Relaxed crystal structures

SrTaCN (P4/nmm), relaxed in r2SCAN+rVV10:
{"group": "P4/nmm", "origin": 2, "cell": {"a": 4.05, "c": 7.789}, "sites": [["Sr", "2c", 0.25, 0.25, 0.8422], ["Ta", "2c", 0.25, 0.25, 0.4127], ["N", "2c", 0.25, 0.25, 0.1687], ["C", "2b", 0.75, 0.25, 0.5]]}

BC2N (Cm), relaxed in r2SCAN+rVV10:
{"group": "Cm", "cell": {"a": 6.71, "b": 12.423, "c": 4.293, "beta": 101.72}, "sites": [["C", "2a", 0, 0, 0], ["C", "2a", 0.0003, 0, 0.3325], ["C", "4b", -0.001, 0.0986, 0.4973], ["C", "4b", -0.0009, 0.0994, 0.8323], ["C", "4b", -0.0038, 0.1974, 0.0031], ["C", "4b", -0.0034, 0.196, 0.3314], ["B", "4b", -0.0082, 0.2996, 0.5133], ["N", "4b", -0.0077, 0.2967, 0.8498], ["B", "4b", -0.0102, 0.399, 0.0188], ["N", "4b", -0.0102, 0.4001, 0.3512], ["B", "2a", -0.0113, 0.5, 0.5171], ["N", "2a", -0.0108, 0.5, 0.8509]]}

AlSiCN (P3m1), relaxed in r2SCAN+rVV10:
{"group": "P3m1", "cell": {"a": 3.084, "c": 25.152}, "sites": [["C", "1b", "1/3", "2/3", 0], ["Si", "1c", "2/3", "1/3", 0.0226], ["C", "1c", "2/3", "1/3", 0.1], ["Si", "1b", "1/3", "2/3", 0.1226], ["C", "1b", "1/3", "2/3", 0.2], ["Si", "1c", "2/3", "1/3", 0.2226], ["C", "1c", "2/3", "1/3", 0.3], ["Si", "1b", "1/3", "2/3", 0.3227], ["C", "1b", "1/3", "2/3", 0.4], ["Si", "1c", "2/3", "1/3", 0.4224], ["N", "1c", "2/3", "1/3", 0.4942], ["Al", "1b", "1/3", "2/3", 0.5199], ["N", "1b", "1/3", "2/3", 0.5937], ["Al", "1c", "2/3", "1/3", 0.62], ["N", "1c", "2/3", "1/3", 0.6938], ["Al", "1b", "1/3", "2/3", 0.7201], ["N", "1b", "1/3", "2/3", 0.7939], ["Al", "1c", "2/3", "1/3", 0.8202], ["N", "1c", "2/3", "1/3", 0.8939], ["Al", "1b", "1/3", "2/3", 0.9205]]}

AlSi2C2N (P3m1), relaxed in r2SCAN+rVV10:
{"group": "P3m1", "cell": {"a": 3.079, "c": 22.699}, "sites": [["C", "1a", 0, 0, 0], ["Si", "1b", "1/3", "2/3", 0.026], ["C", "1b", "1/3", "2/3", 0.1105], ["Si", "1c", "2/3", "1/3", 0.1368], ["C", "1c", "2/3", "1/3", 0.2213], ["Si", "1a", 0, 0, 0.2476], ["C", "1a", 0, 0, 0.3321], ["Si", "1b", "1/3", "2/3", 0.3584], ["C", "1b", "1/3", "2/3", 0.4429], ["Si", "1c", "2/3", "1/3", 0.4691], ["C", "1c", "2/3", "1/3", 0.5537], ["Si", "1a", 0, 0, 0.5799], ["N", "1a", 0, 0, 0.6587], ["Al", "1b", "1/3", "2/3", 0.6894], ["N", "1b", "1/3", "2/3", 0.7702], ["Al", "1c", "2/3", "1/3", 0.8012], ["N", "1c", "2/3", "1/3", 0.882], ["Al", "1a", 0, 0, 0.9132]]}

Al2Si7C7N2 (P3m1), relaxed in r2SCAN+rVV10:
{"group": "P3m1", "cell": {"a": 3.078, "c": 22.678}, "sites": [["C", "1a", 0, 0, 0], ["Si", "1b", "1/3", "2/3", 0.0265], ["C", "1b", "1/3", "2/3", 0.1106], ["Si", "1c", "2/3", "1/3", 0.1373], ["C", "1c", "2/3", "1/3", 0.2214], ["Si", "1a", 0, 0, 0.2482], ["C", "1a", 0, 0, 0.3323], ["Si", "1b", "1/3", "2/3", 0.359], ["C", "1b", "1/3", "2/3", 0.4431], ["Si", "1c", "2/3", "1/3", 0.4699], ["C", "1c", "2/3", "1/3", 0.554], ["Si", "1a", 0, 0, 0.5807], ["C", "1a", 0, 0, 0.6649], ["Si", "1b", "1/3", "2/3", 0.6915], ["N", "1b", "1/3", "2/3", 0.7699], ["Al", "1c", "2/3", "1/3", 0.8013], ["N", "1c", "2/3", "1/3", 0.8817], ["Al", "1a", 0, 0, 0.9136]]}

Al5Si4C4N5 (P3m1), relaxed in r2SCAN+rVV10:
{"group": "P3m1", "cell": {"a": 3.08, "c": 22.717}, "sites": [["C", "1a", 0, 0, 0], ["Si", "1b", "1/3", "2/3", 0.0252], ["C", "1b", "1/3", "2/3", 0.1106], ["Si", "1c", "2/3", "1/3", 0.136], ["C", "1c", "2/3", "1/3", 0.2213], ["Si", "1a", 0, 0, 0.2467], ["C", "1a", 0, 0, 0.3322], ["Si", "1b", "1/3", "2/3", 0.3575], ["N", "1b", "1/3", "2/3", 0.4371], ["Al", "1c", "2/3", "1/3", 0.4665], ["N", "1c", "2/3", "1/3", 0.5481], ["Al", "1a", 0, 0, 0.5779], ["N", "1a", 0, 0, 0.6595], ["Al", "1b", "1/3", "2/3", 0.6894], ["N", "1b", "1/3", "2/3", 0.771], ["Al", "1c", "2/3", "1/3", 0.8008], ["N", "1c", "2/3", "1/3", 0.8824], ["Al", "1a", 0, 0, 0.9123]]}

Al5Si4C4N5 (Cmc21), relaxed in r2SCAN+rVV10:
{"group": "Cmc2_1", "cell": {"a": 3.085, "b": 48.149, "c": 5.017}, "sites": [["Si", "4a", 0, 0.0181, -0.0053], ["C", "4a", 0, 0.0188, 0.3713], ["Si", "4a", 0, 0.5371, 0.4955], ["C", "4a", 0, 0.5363, 0.8717], ["Si", "4a", 0, 0.5733, -0.0078], ["C", "4a", 0, 0.5744, 0.37], ["Si", "4a", 0, 0.092, 0.5], ["C", "4a", 0, 0.091, 0.8695], ["Al", "4a", 0, 0.129, 0.0075], ["N", "4a", 0, 0.128, 0.3925], ["Al", "4a", 0, 0.6473, 0.5155], ["N", "4a", 0, 0.6483, 0.893], ["Al", "4a", 0, 0.6851, 0.0135], ["N", "4a", 0, 0.6844, 0.3934], ["Al", "4a", 0, 0.2033, 0.5143], ["N", "4a", 0, 0.2038, 0.8935], ["Al", "4a", 0, 0.2409, 0.014], ["N", "4a", 0, 0.2404, 0.3936]]}
